Relaxed structures from a DFT study of a Si dangling bond (backed by three N) near the interface of Si3N4 on the polar faces of Al0.25Ga0.75N

They can include metastable forms and reference structures, such as a clean host or a free molecule. Learned potentials proposed many of the starting structures, and made any amorphous part.

A reaction's end (Al20Ga55H22N146Si50, charge +1), relaxed in r2SCAN:
293
Lattice="11.4786 0 0 -0.4415 11.4701 0 -0.3003 -0.2072 23.7841" pbc="T T T"
H 7.27 10.327 0.016
N 10.201 1.204 0.474
N 0.046 6.636 0.537
N 9.18 4.413 0.68
N 6.994 1.984 0.775
N 3.839 2.72 0.834
N 0.755 3.524 0.841
N 6.096 5.03 0.765
N 2.129 8.903 0.839
N 10.567 9.686 0.818
N 4.309 11.084 0.779
N 1.64 0.422 0.936
N 3.106 5.809 0.934
N 8.309 7.375 0.915
N 5.247 8.046 0.907
N 7.473 10.426 1
Ga 8.742 2.502 1.25
Ga 10.144 7.865 1.335
Al 9.253 10.971 1.316
Ga 6.542 0.283 1.428
Ga 3.361 0.898 1.441
Al 0.41 1.681 1.359
Ga 5.695 3.191 1.403
Ga 10.957 4.875 1.405
Ga 7.84 5.578 1.449
Al 4.766 6.274 1.45
Ga 1.799 7.053 1.377
Al 0.844 10.194 1.413
Ga 2.587 4.104 1.46
Ga 6.99 8.637 1.542
Ga 3.906 9.334 1.498
N 9.23 10.942 3.231
N 0.361 1.759 3.272
N 8.793 2.52 3.252
N 10.968 4.85 3.313
N 10.106 7.847 3.291
N 0.864 10.082 3.322
N 6.531 0.211 3.371
N 3.493 0.96 3.384
N 5.666 3.325 3.356
N 2.579 4.062 3.404
N 7.828 5.552 3.368
N 4.826 6.333 3.37
N 1.739 7.117 3.369
N 6.951 8.617 3.449
N 3.9 9.325 3.421
Ga 1.687 0.45 3.924
Ga 10.101 1.246 3.944
Ga 7 2.018 3.935
Al 3.045 5.834 3.929
Ga 10.551 9.655 3.931
Ga 3.905 2.759 3.989
Ga 0.808 3.522 3.968
Ga 9.205 4.291 3.954
Al 6.09 5.061 3.974
Ga -0.029 6.614 3.993
Ga 8.336 7.348 3.978
Al 5.219 8.083 4.014
Al 2.139 8.861 3.997
Ga 7.459 10.438 3.97
Ga 4.346 11.148 4.035
N 1.695 0.466 5.895
N 10.099 1.233 5.896
N 6.99 1.963 5.904
N 3.896 2.756 5.931
N 0.776 3.549 5.923
N 9.254 4.305 5.903
N 6.108 5.048 5.859
N 2.999 5.849 5.852
N -0.029 6.563 5.943
N 8.338 7.365 5.913
N 5.193 8.135 5.893
N 2.165 8.857 5.899
N 10.539 9.657 5.883
N 7.425 10.46 5.921
N 4.37 11.135 5.986
Al 6.549 0.218 6.531
Ga 8.764 2.504 6.514
Ga 5.671 3.264 6.533
Ga 2.571 4.057 6.524
Al 10.984 4.807 6.524
Ga 7.875 5.562 6.497
Ga 4.776 6.325 6.517
Al 1.722 7.101 6.494
Ga 10.116 7.878 6.532
Ga 6.979 8.648 6.503
Al 3.895 9.371 6.523
Ga 9.213 10.921 6.542
Ga 3.455 0.969 6.564
Ga 0.387 1.743 6.561
Ga 0.834 10.151 6.551
N 6.537 0.22 8.435
N 10.992 4.796 8.422
N 7.828 5.559 8.435
N 1.726 7.102 8.386
N 6.946 8.63 8.448
N 3.922 9.335 8.415
N 3.422 1.007 8.529
N 0.419 1.706 8.536
N 8.758 2.508 8.458
N 5.631 3.289 8.493
N 2.611 4.013 8.487
N 4.827 6.322 8.477
N 10.108 7.916 8.476
N 0.849 10.2 8.528
N 9.214 10.921 8.496
Ga 9.199 4.317 9.028
Al 6.106 5.039 9.045
Ga -0.038 6.608 9.029
Ga 8.316 7.365 9.013
Al 5.222 8.096 9.027
Ga 10.088 1.243 9.111
Ga 6.981 2.002 9.088
Al 3.898 2.762 9.099
Ga 0.842 3.524 9.132
Ga 3.021 5.821 9.088
Ga 2.155 8.864 9.113
Ga 7.429 10.412 9.078
Ga 4.309 11.139 9.061
Al 1.72 0.461 9.175
Ga 10.561 9.698 9.185
N 6.125 5.008 10.94
N 8.343 7.387 10.925
N 5.209 8.094 10.917
N 3.898 2.771 11.003
N 9.192 4.319 10.957
N 2.964 5.848 11.038
N -0.019 6.646 10.958
N 7.433 10.415 11.042
N 4.262 11.055 11.007
N 1.692 0.466 11.114
N 10.067 1.305 11.062
N 7.036 1.984 11.063
N 0.815 3.505 11.139
N 2.178 8.813 11.085
N 10.56 9.76 11.21
Ga 10.962 4.872 11.523
Ga 6.468 0.168 11.581
Al 8.777 2.586 11.577
Ga 5.668 3.237 11.618
Ga 7.854 5.626 11.572
Ga 4.782 6.279 11.552
Ga 10.097 7.908 11.597
Ga 6.981 8.603 11.557
Al 3.927 9.274 11.605
Ga 3.488 0.978 11.703
Al 0.35 1.719 11.66
Al 1.671 7.077 11.675
Ga 9.132 11.029 11.739
Ga 2.602 4.066 11.775
Ga 0.942 10.123 11.866
H 0.213 1.544 13.243
H 3.817 1.157 13.301
N 6.091 -0.01 13.413
N 8.918 2.96 13.394
N 6.973 8.289 13.449
N 10.787 5.206 13.476
N 8.063 5.774 13.492
N 5 6.115 13.454
N 9.989 7.82 13.497
N 1.394 7.157 13.553
N 4.052 8.699 13.561
N 5.567 3.148 13.71
N 2.948 4.277 13.656
N 9.016 0.002 13.807
N 1.566 9.839 13.824
H 6.545 3.383 13.917
H -0.009 4.543 13.871
Si 9.148 4.584 13.928
H 4.261 9.636 13.949
Si 8.386 7.419 13.994
Si 5.483 7.624 14.039
Si -0.213 6.853 14.11
Si 4.557 4.656 14.201
H 0.419 2.672 14.299
Si 2.381 8.354 14.318
Si 5.559 1.333 14.405
H 9.313 10.971 14.351
Si 8.831 1.711 14.546
Si 6.945 11.191 14.482
N 0.539 3.405 15.016
N 7.24 1.399 15.124
Si 2.174 3.899 15.114
Si 0.883 10.615 15.111
N 1.501 0.819 15.379
N 10.657 10.655 15.549
N 9.234 4.44 15.631
N 3.359 2.736 15.706
N 8.465 7.889 15.701
N 4.64 0.459 15.764
N 10.063 1.858 15.793
N 5.688 7.656 15.755
N 6.579 10.187 15.789
N 4.724 4.824 15.94
N -0.37 6.812 15.877
Si 10.617 3.472 16.036
H 8.37 4.073 16.026
N 2.8 8.052 16.014
Si -0.123 0.82 16.146
Si 3.008 1.175 16.141
N 1.97 5.258 16.241
Si 7.027 8.602 16.288
Si 9.827 7.667 16.694
Si 4.368 7.932 16.747
Si 4.536 3.332 16.831
N 1.284 10.039 16.758
Si 5.257 10.869 16.771
H 6.4 2.026 16.901
Si 0.542 5.774 16.997
Si 3.467 5.389 17.05
H 9.451 5.602 17.217
Si -0.36 10.218 17.166
N 4.246 9.577 17.391
N 11.077 4.222 17.486
Si 2.51 9.174 17.452
N 5.7 2.359 17.572
H 6.795 6.034 17.686
N 2.589 1.352 17.791
N 10.304 8.92 17.793
N -0.153 0.326 17.876
N 9.383 6.405 17.881
N 6.851 0.121 18.028
N 4.065 6.699 17.951
N 7.093 8.762 18.007
N 3.499 4.001 18.051
H 2.045 0.612 18.208
N 0.616 6.748 18.439
H 8.723 2.139 18.575
Si 7.862 5.988 18.694
Si 7.369 10.362 18.732
Si 2.673 2.731 18.792
Si 10.101 3.852 18.947
Si 5.911 1.272 19.006
N 9.641 2.196 19.009
N 8.374 4.437 19.191
Si 10.611 6.488 19.245
N 2.105 8.851 19.191
Si 10.364 0.673 19.302
N 8.977 10.662 19.365
Si 10.103 9.292 19.499
Si 6.487 8.144 19.571
Si 4.284 6.277 19.674
N 4.973 -0.065 19.808
N 1.297 3.027 19.825
Si 1.619 7.273 19.801
N 10.946 4.968 19.947
N 3.816 2.301 19.976
N 5.44 4.901 20.005
N 2.572 5.86 20.133
N 7.483 6.874 20.106
N 9.863 7.739 20.104
N 4.888 7.926 20.126
N 6.408 2.471 20.222
N 6.637 9.762 20.172
Si 7.125 4.025 20.304
N 2.137 0.315 20.365
Si 1.717 10.062 20.443
Si 1.155 4.65 20.49
N -0.038 9.87 20.463
Si 4.9 3.371 20.607
Si 3.773 0.741 20.654
Si 4.776 9.745 20.663
Si 1.128 1.592 20.919
N 10.991 0.925 21.01
H -0.398 10.682 20.983
Si 8.7 7.37 21.327
N 0.683 7.359 21.389
H 0.156 8.233 21.357
N 3.136 9.878 21.535
Si 7.265 10.103 21.772
N 8.368 0.289 22.014
N 7.36 4.317 22.031
N 0.783 4.832 22.192
N 9.552 6.032 22.207
N 8.232 8.759 22.151
N 4.075 0.944 22.329
N 4.515 3.651 22.26
N 5.532 10.148 22.261
H 7.566 0.829 22.363
Si 9.809 1.256 22.392
N 1.675 2.301 22.395
N 10.117 3.039 22.374
H 5.488 6.139 22.383
Si -0.158 6.242 22.513
Si 8.966 4.402 22.696
Si 5.771 4.751 22.801
Si 4.053 10.832 22.82
Si 3.431 2.415 22.901
Si 0.377 3.351 22.906
H 1.909 8.68 23.602
H 10.216 9.457 23.578
H 7.95 7.318 23.689
H 4.974 7.898 23.67

A reaction's end (Al20Ga55H22N146Si50, charge +1), relaxed in r2SCAN:
293
Lattice="11.4786 0 0 -0.4415 11.4701 0 -0.3003 -0.2072 23.7841" pbc="T T T"
H 7.278 10.319 0.018
N 10.198 1.206 0.47
N 0.044 6.639 0.535
N 9.176 4.415 0.682
N 6.992 1.986 0.772
N 3.835 2.724 0.83
N 0.752 3.528 0.838
N 6.091 5.032 0.768
N 2.128 8.906 0.838
N 10.566 9.688 0.818
N 4.305 11.088 0.778
N 1.638 0.424 0.933
N 3.104 5.812 0.931
N 8.306 7.376 0.921
N 5.246 8.049 0.908
N 7.471 10.428 1.002
Ga 8.739 2.502 1.251
Ga 10.142 7.867 1.337
Al 9.252 10.973 1.316
Ga 6.541 0.285 1.427
Ga 3.358 0.902 1.441
Al 0.408 1.683 1.357
Ga 5.691 3.191 1.403
Ga 10.955 4.877 1.406
Ga 1.798 7.056 1.377
Al 0.844 10.197 1.414
Ga 2.584 4.107 1.459
Ga 7.836 5.579 1.453
Al 4.762 6.277 1.452
Ga 6.987 8.638 1.547
Ga 3.904 9.337 1.498
N 9.231 10.944 3.23
N 0.361 1.76 3.269
N 8.793 2.521 3.251
N 10.968 4.852 3.312
N 10.106 7.849 3.291
N 0.865 10.084 3.322
N 6.531 0.213 3.369
N 3.493 0.962 3.382
N 5.665 3.326 3.356
N 2.579 4.064 3.402
N 7.827 5.553 3.37
N 4.825 6.334 3.37
N 1.739 7.118 3.369
N 3.9 9.327 3.42
N 6.951 8.619 3.451
Ga 1.687 0.452 3.925
Ga 10.101 1.247 3.944
Ga 7 2.019 3.937
Al 3.044 5.835 3.931
Ga 10.552 9.656 3.932
Ga 3.905 2.76 3.99
Ga 0.809 3.523 3.968
Ga 9.205 4.292 3.955
Al 6.089 5.062 3.976
Ga -0.029 6.616 3.994
Ga 8.336 7.349 3.98
Al 5.219 8.084 4.016
Al 2.14 8.863 3.997
Ga 7.459 10.44 3.971
Ga 4.347 11.15 4.035
N 1.697 0.466 5.895
N 10.102 1.233 5.895
N 6.992 1.963 5.904
N 3.899 2.757 5.931
N 0.779 3.549 5.921
N 9.257 4.305 5.902
N 6.11 5.048 5.86
N 3.002 5.85 5.853
N -0.026 6.564 5.943
N 8.34 7.365 5.914
N 5.195 8.135 5.894
N 2.168 8.858 5.899
N 10.541 9.657 5.882
N 7.426 10.461 5.922
N 4.373 11.135 5.986
Al 6.551 0.218 6.532
Ga 8.766 2.504 6.515
Ga 5.673 3.265 6.535
Ga 2.573 4.057 6.525
Al 10.987 4.808 6.524
Ga 7.878 5.563 6.499
Ga 4.778 6.326 6.52
Al 1.725 7.102 6.495
Ga 10.117 7.879 6.533
Ga 6.981 8.648 6.505
Al 3.897 9.371 6.525
Ga 9.216 10.922 6.543
Ga 3.457 0.97 6.565
Ga 0.389 1.743 6.561
Ga 0.836 10.151 6.552
N 6.542 0.22 8.437
N 10.997 4.796 8.421
N 7.832 5.559 8.435
N 1.731 7.102 8.385
N 3.927 9.334 8.416
N 3.427 1.007 8.529
N 0.424 1.705 8.534
N 8.763 2.507 8.457
N 5.637 3.288 8.494
N 2.616 4.012 8.487
N 4.832 6.321 8.479
N 10.111 7.916 8.476
N 6.95 8.629 8.45
N 0.853 10.198 8.528
N 9.218 10.92 8.495
Ga 9.204 4.316 9.029
Al 6.112 5.038 9.049
Ga -0.034 6.608 9.028
Ga 8.32 7.365 9.016
Al 5.227 8.095 9.031
Ga 10.093 1.241 9.11
Ga 6.987 2.002 9.091
Al 3.904 2.762 9.101
Ga 0.847 3.522 9.132
Ga 3.026 5.82 9.09
Ga 2.159 8.863 9.114
Ga 7.434 10.412 9.081
Ga 4.314 11.139 9.062
Al 1.725 0.46 9.173
Ga 10.565 9.698 9.187
N 6.133 5.007 10.944
N 8.348 7.386 10.929
N 5.216 8.092 10.922
N 3.908 2.77 11.005
N 9.198 4.316 10.956
N 2.97 5.847 11.04
N -0.013 6.649 10.953
N 7.438 10.413 11.044
N 4.267 11.053 11.006
N 1.7 0.463 11.11
N 10.076 1.301 11.057
N 7.045 1.982 11.066
N 0.823 3.502 11.136
N 2.186 8.811 11.085
N 10.566 9.76 11.211
Ga 10.971 4.872 11.521
Ga 6.473 0.167 11.582
Al 8.791 2.582 11.579
Ga 5.678 3.236 11.624
Ga 7.865 5.624 11.578
Ga 4.788 6.276 11.554
Ga 10.103 7.908 11.6
Ga 6.988 8.602 11.563
Al 3.934 9.272 11.607
Ga 3.493 0.977 11.704
Al 0.357 1.715 11.658
Al 1.675 7.075 11.675
Ga 9.137 11.03 11.748
Ga 2.608 4.064 11.777
Ga 0.949 10.122 11.864
H 0.227 1.523 13.237
H 3.818 1.155 13.301
N 6.088 -0.017 13.412
N 8.94 2.949 13.391
N 10.793 5.207 13.453
N 8.073 5.773 13.501
N 5.012 6.108 13.458
N 9.993 7.825 13.5
N 6.981 8.288 13.458
N 1.398 7.151 13.553
N 4.062 8.69 13.568
N 5.578 3.145 13.717
N 2.96 4.275 13.656
N 9.017 0.002 13.804
N 1.58 9.832 13.82
H 6.552 3.382 13.941
H -0.014 4.54 13.864
Si 9.148 4.569 13.93
Si 8.396 7.415 13.997
Si 5.492 7.615 14.041
H 4.268 9.629 13.952
Si -0.212 6.844 14.107
Si 4.566 4.649 14.204
H 0.442 2.654 14.281
Si 2.386 8.345 14.316
H 9.314 10.973 14.35
Si 5.565 1.329 14.408
Si 6.949 11.19 14.475
Si 8.823 1.721 14.563
N 0.552 3.387 14.998
N 7.237 1.385 15.128
Si 2.173 3.896 15.108
Si 0.89 10.602 15.106
N 1.511 0.805 15.372
N 10.663 10.64 15.537
N 9.205 4.331 15.605
N 3.363 2.733 15.702
N 8.458 7.846 15.72
N 4.643 0.456 15.765
N 10.082 1.838 15.774
N 5.699 7.639 15.767
N 6.582 10.183 15.785
N 4.731 4.822 15.949
N -0.382 6.795 15.869
Si 10.617 3.456 16.014
N 2.806 8.043 16.015
Si -0.113 0.806 16.13
Si 3.01 1.172 16.136
H 9.099 5.147 16.192
N 1.963 5.256 16.238
Si 7.033 8.607 16.28
Si 9.817 7.605 16.734
Si 4.37 7.933 16.747
Si 4.531 3.326 16.831
N 1.284 10.027 16.753
Si 5.258 10.869 16.768
H 6.414 2.051 16.906
Si 3.455 5.386 17.048
Si 0.517 5.758 16.99
Si -0.365 10.202 17.155
H 6.918 6.096 17.261
N 4.248 9.574 17.389
N 11.083 4.215 17.457
Si 2.509 9.171 17.451
N 5.702 2.363 17.576
N 2.585 1.35 17.786
H 6.555 5.615 17.761
N 10.302 8.914 17.797
N -0.152 0.314 17.863
N 9.396 6.438 17.93
N 4.09 6.688 17.949
N 6.851 0.115 18.025
N 3.491 3.998 18.049
N 7.08 8.746 18.005
H 2.032 0.612 18.195
H 8.781 2.142 18.445
N 0.622 6.754 18.43
Si 7.37 10.359 18.73
Si 2.658 2.731 18.786
Si 8.079 6.003 18.817
Si 10.121 3.864 18.899
Si 5.914 1.269 19.001
N 9.648 2.205 18.975
N 8.365 4.419 19.22
Si 10.611 6.523 19.234
N 2.108 8.853 19.191
Si 10.362 0.681 19.281
N 8.972 10.668 19.36
Si 10.103 9.3 19.497
Si 6.469 8.154 19.57
Si 4.269 6.282 19.679
N 4.967 -0.058 19.804
N 1.279 3.03 19.814
Si 1.617 7.275 19.796
N 10.938 4.983 19.928
N 3.793 2.31 19.98
N 5.435 4.903 19.988
N 2.568 5.861 20.128
N 7.455 6.874 20.11
N 4.877 7.93 20.133
N 6.39 2.47 20.224
N 9.876 7.764 20.159
N 6.632 9.765 20.169
Si 7.106 4.018 20.321
N 2.131 0.321 20.362
Si 1.712 10.069 20.438
Si 1.135 4.653 20.479
N -0.037 9.881 20.458
Si 4.881 3.376 20.6
Si 3.764 0.748 20.651
Si 4.762 9.754 20.663
Si 1.119 1.598 20.911
N 10.979 0.935 20.998
H -0.398 10.694 20.976
N 0.693 7.364 21.395
Si 8.709 7.389 21.358
H 0.167 8.239 21.364
N 3.129 9.886 21.533
Si 7.247 10.114 21.772
N 8.359 0.294 22.014
N 7.349 4.319 22.038
N 0.774 4.834 22.184
N 9.544 6.034 22.212
N 8.195 8.761 22.168
N 4.07 0.951 22.326
N 4.505 3.661 22.255
N 5.522 10.16 22.256
H 7.562 0.832 22.38
Si 9.803 1.26 22.385
N 1.666 2.305 22.389
N 10.108 3.043 22.373
H 5.483 6.14 22.38
Si -0.157 6.247 22.511
Si 8.959 4.403 22.701
Si 5.761 4.753 22.807
Si 4.044 10.84 22.819
Si 3.422 2.422 22.897
Si 0.37 3.354 22.903
H 1.907 8.681 23.602
H 10.224 9.463 23.578
H 7.939 7.319 23.695
H 4.974 7.9 23.671

A reaction's end (Al20Ga55H22N146Si50, charge +1), relaxed in HSE06:
293
Lattice="11.4786 0 0 -0.4415 11.4701 0 -0.3003 -0.2072 23.7841" pbc="T T T"
H 7.301 10.311 0.021
N 10.197 1.199 0.467
N 0.04 6.633 0.531
N 9.174 4.411 0.677
N 6.991 1.98 0.791
N 3.833 2.716 0.834
N 0.751 3.523 0.836
N 6.089 5.026 0.763
N 2.124 8.901 0.847
N 10.564 9.682 0.828
N 4.306 11.078 0.772
N 1.638 0.416 0.948
N 8.307 7.373 0.92
N 5.245 8.042 0.916
N 3.1 5.807 0.952
N 7.473 10.42 1.007
Ga 8.74 2.5 1.249
Ga 10.141 7.86 1.339
Al 9.254 10.969 1.325
Ga 6.542 0.277 1.429
Ga 3.36 0.895 1.444
Al 0.408 1.678 1.358
Ga 5.69 3.189 1.403
Ga 10.953 4.872 1.399
Ga 7.833 5.575 1.447
Ga 1.791 7.052 1.378
Al 0.841 10.191 1.427
Ga 2.581 4.099 1.462
Al 4.761 6.269 1.457
Ga 3.901 9.329 1.5
Ga 6.988 8.63 1.551
N 9.229 10.938 3.237
N 0.359 1.756 3.271
N 8.793 2.516 3.251
N 10.965 4.847 3.308
N 10.104 7.842 3.295
N 0.863 10.078 3.331
N 6.529 0.205 3.371
N 3.494 0.955 3.384
N 5.664 3.321 3.357
N 2.576 4.056 3.405
N 7.827 5.547 3.366
N 4.826 6.328 3.375
N 1.734 7.113 3.371
N 3.899 9.322 3.422
N 6.95 8.613 3.454
Ga 1.688 0.447 3.922
Ga 10.1 1.243 3.943
Ga 7 2.013 3.932
Al 3.042 5.83 3.925
Ga 10.549 9.648 3.935
Ga 3.905 2.756 3.99
Ga 0.804 3.521 3.966
Ga 9.204 4.287 3.952
Al 6.089 5.056 3.977
Ga -0.032 6.608 3.994
Ga 8.332 7.342 3.981
Al 5.217 8.078 4.017
Al 2.14 8.855 4
Ga 7.455 10.434 3.973
Ga 4.346 11.143 4.038
N 3.001 5.843 5.85
N 1.696 0.461 5.893
N 10.099 1.227 5.894
N 6.99 1.957 5.902
N 3.897 2.75 5.93
N 0.776 3.543 5.919
N 9.254 4.299 5.901
N 6.109 5.042 5.861
N -0.03 6.558 5.943
N 8.337 7.36 5.915
N 5.195 8.128 5.895
N 2.166 8.852 5.9
N 10.538 9.651 5.885
N 7.425 10.454 5.923
N 4.371 11.129 5.987
Al 6.55 0.212 6.532
Ga 8.764 2.498 6.512
Ga 5.67 3.258 6.532
Ga 2.571 4.051 6.52
Al 10.985 4.801 6.522
Ga 7.876 5.557 6.498
Ga 4.776 6.32 6.515
Al 1.724 7.094 6.49
Ga 10.115 7.873 6.534
Ga 6.978 8.643 6.505
Al 3.897 9.364 6.524
Ga 0.834 10.147 6.548
Ga 9.213 10.916 6.543
Ga 3.455 0.964 6.563
Ga 0.387 1.737 6.556
N 6.54 0.214 8.437
N 10.994 4.789 8.419
N 7.831 5.553 8.435
N 1.728 7.095 8.381
N 3.926 9.327 8.416
N 3.426 1 8.526
N 0.42 1.698 8.528
N 8.76 2.5 8.454
N 5.634 3.282 8.491
N 2.613 4.006 8.481
N 4.829 6.315 8.476
N 10.107 7.909 8.477
N 6.949 8.625 8.451
N 0.849 10.191 8.523
N 9.214 10.914 8.496
Ga 9.201 4.308 9.024
Al 6.109 5.032 9.045
Ga -0.036 6.601 9.021
Ga 8.315 7.359 9.016
Al 5.226 8.088 9.027
Ga 10.091 1.235 9.105
Ga 6.984 1.997 9.087
Al 3.9 2.757 9.098
Ga 0.846 3.514 9.125
Ga 3.023 5.813 9.083
Ga 2.156 8.856 9.105
Ga 7.43 10.406 9.081
Ga 4.313 11.133 9.059
Al 1.721 0.454 9.167
Ga 10.562 9.692 9.184
N 6.131 4.999 10.94
N -0.015 6.64 10.948
N 8.343 7.381 10.93
N 5.217 8.083 10.921
N 3.904 2.765 11.001
N 9.197 4.31 10.951
N 2.966 5.84 11.033
N 7.434 10.409 11.049
N 4.267 11.046 11.003
N 1.695 0.454 11.1
N 10.072 1.294 11.051
N 7.04 1.978 11.061
N 0.821 3.495 11.124
N 2.179 8.806 11.076
N 10.561 9.754 11.208
Ga 10.971 4.862 11.515
Ga 4.783 6.266 11.544
Ga 6.468 0.166 11.582
Al 0.355 1.71 11.646
Al 8.788 2.575 11.572
Ga 5.673 3.229 11.617
Ga 7.863 5.614 11.569
Ga 10.103 7.899 11.592
Ga 6.986 8.597 11.565
Al 3.927 9.264 11.591
Ga 3.487 0.969 11.696
Al 1.673 7.07 11.667
Ga 9.136 11.026 11.74
Ga 2.603 4.057 11.772
Ga 0.944 10.117 11.856
H 0.235 1.516 13.226
H 3.783 1.145 13.295
N 6.086 0.01 13.416
N 8.943 2.942 13.38
N 10.799 5.192 13.448
N 5.006 6.093 13.447
N 8.077 5.762 13.49
N 1.395 7.151 13.544
N 9.994 7.806 13.491
N 6.977 8.275 13.469
N 4.054 8.681 13.553
N 5.565 3.14 13.723
N 2.943 4.273 13.654
N 9.011 0.011 13.812
N 1.573 9.83 13.817
H 6.534 3.387 13.947
H -0.016 4.525 13.867
Si 9.154 4.56 13.919
H 4.266 9.616 13.937
Si 8.401 7.396 13.986
Si 5.476 7.6 14.023
Si -0.21 6.829 14.096
Si 4.544 4.643 14.204
H 0.443 2.646 14.303
Si 2.38 8.346 14.305
Si 5.571 1.349 14.421
H 9.306 10.985 14.359
Si 6.945 11.216 14.477
Si 8.829 1.731 14.567
N 0.551 3.381 15.014
N 7.239 1.398 15.139
Si 2.17 3.901 15.117
Si 0.895 10.599 15.111
N 1.518 0.801 15.379
N 10.671 10.646 15.536
N 9.201 4.317 15.589
N 3.366 2.74 15.703
N 5.681 7.649 15.746
N 8.474 7.861 15.705
N 4.641 0.465 15.765
N 10.088 1.837 15.774
N 6.571 10.199 15.784
N 4.696 4.836 15.94
N -0.378 6.778 15.856
Si 10.611 3.458 16.021
N 2.806 8.055 16.005
Si -0.104 0.808 16.13
Si 3.012 1.182 16.141
H 9.033 5.108 16.191
N 1.942 5.251 16.25
Si 7.023 8.608 16.172
Si 9.832 7.571 16.721
Si 4.362 7.919 16.738
Si 4.529 3.345 16.832
N 1.282 10.018 16.757
Si 5.245 10.878 16.764
H 6.405 2.052 16.916
Si 3.435 5.391 17.047
Si 0.493 5.745 17.004
Si -0.369 10.203 17.151
N 4.273 9.557 17.395
N 11.054 4.224 17.465
Si 2.51 9.158 17.452
N 5.681 2.359 17.572
H 6.795 6.049 17.688
N 2.578 1.36 17.785
N 10.276 8.92 17.789
N -0.149 0.313 17.862
N 9.371 6.46 17.943
N 4.047 6.7 17.948
N 6.821 0.123 18.033
N 7.197 8.763 17.989
N 3.495 4.009 18.056
H 8.134 8.366 18.119
H 2.009 0.63 18.184
N 0.59 6.757 18.432
H 8.769 2.142 18.483
Si 7.912 5.955 18.642
Si 2.673 2.733 18.79
Si 7.372 10.439 18.773
Si 10.068 3.888 18.906
Si 5.865 1.3 19.01
N 9.653 2.211 18.977
N 8.353 4.416 19.199
Si 10.56 6.517 19.225
N 2.106 8.848 19.189
Si 10.379 0.699 19.282
N 8.98 10.684 19.364
Si 10.127 9.309 19.503
Si 4.252 6.253 19.662
Si 6.462 8.104 19.673
N 4.963 -0.07 19.804
N 1.31 3.035 19.829
Si 1.591 7.268 19.787
N 3.841 2.284 19.947
N 10.927 4.984 19.927
N 5.421 4.905 20.021
N 2.548 5.858 20.116
N 7.502 6.859 20.086
N 4.86 7.92 20.132
N 6.395 2.478 20.229
N 9.883 7.784 20.163
N 6.628 9.751 20.156
Si 7.109 4.037 20.305
N 2.133 0.326 20.356
Si 1.717 10.071 20.428
Si 1.122 4.66 20.471
N -0.026 9.897 20.456
Si 4.893 3.369 20.615
Si 3.763 0.737 20.655
Si 4.747 9.765 20.656
Si 1.127 1.606 20.912
N 10.989 0.939 20.999
H -0.381 10.719 20.961
Si 8.697 7.37 21.329
N 0.686 7.361 21.392
H 0.152 8.227 21.356
N 3.128 9.896 21.525
Si 7.245 10.1 21.776
N 8.366 0.276 22.014
N 7.346 4.323 22.032
N 0.767 4.829 22.179
N 9.542 6.03 22.208
N 8.166 8.735 22.155
N 5.517 10.159 22.24
H 7.565 0.826 22.343
N 4.064 0.948 22.327
N 4.499 3.647 22.262
Si 9.807 1.255 22.388
N 1.667 2.301 22.395
N 10.105 3.034 22.378
H 5.465 6.136 22.388
Si -0.168 6.239 22.501
Si 8.956 4.402 22.694
Si 5.758 4.748 22.798
Si 4.044 10.839 22.816
Si 3.417 2.416 22.903
Si 0.366 3.35 22.9
H 1.894 8.683 23.612
H 10.23 9.463 23.59
H 7.947 7.321 23.696
H 4.972 7.883 23.681
